Relaxed crystal structures

Dy2O2Te (I4/mmm), relaxed in r2SCAN+rVV10:
{"group": "I4/mmm", "cell": {"a": 3.896, "c": 12.348}, "sites": [["Dy", "4e", 0, 0, 0.3379], ["O", "4d", 0, 0.5, 0.25], ["Te", "2a", 0, 0, 0]]}

K2GeTeO6 (P-31c), relaxed in r2SCAN+rVV10:
{"group": "P-31c", "cell": {"a": 5.171, "c": 12.086}, "sites": [["K", "4f", "1/3", "2/3", 0.5335], ["Ge", "2c", "1/3", "2/3", 0.25], ["Te", "2a", 0, 0, 0.25], ["O", "12i", 0.2734, 0.936, 0.3406]]}

Cs2GeTeO6 (P-31c), relaxed in r2SCAN+rVV10:
{"group": "P-31c", "cell": {"a": 5.176, "c": 16.424}, "sites": [["Cs", "4f", "1/3", "2/3", 0.5743], ["Ge", "2c", "1/3", "2/3", 0.25], ["Te", "2a", 0, 0, 0.25], ["O", "12i", 0.2707, 0.9336, 0.3169]]}

Rb2SiTeO6 (P-31c), relaxed in r2SCAN+rVV10:
{"group": "P-31c", "cell": {"a": 5.086, "c": 12.949}, "sites": [["Rb", "4f", "1/3", "2/3", 0.5406], ["Si", "2c", "1/3", "2/3", 0.25], ["Te", "2a", 0, 0, 0.25], ["O", "12i", 0.2754, 0.9238, 0.332]]}

Cs2SiTeO6 (P-31c), relaxed in r2SCAN+rVV10:
{"group": "P-31c", "cell": {"a": 5.023, "c": 17.124}, "sites": [["Cs", "4f", "1/3", "2/3", 0.58], ["Si", "2c", "1/3", "2/3", 0.25], ["Te", "2a", 0, 0, 0.25], ["O", "12i", 0.2822, 0.9305, 0.3117]]}

Li2SiTeO6 (Pnn2), relaxed in r2SCAN+rVV10:
{"group": "Pnn2", "cell": {"a": 4.87, "b": 4.707, "c": 8.03}, "sites": [["Li", "2a", 0, 0, 0.36], ["Li", "2b", 0, 0.5, 0.2443], ["Te", "2a", 0, 0, 0.9611], ["Si", "2b", 0, 0.5, 0.6508], ["O", "4c", 0.3347, 0.2048, -0.0163], ["O", "4c", 0.8058, 0.2, 0.1393], ["O", "4c", 0.8523, 0.2624, 0.801]]}
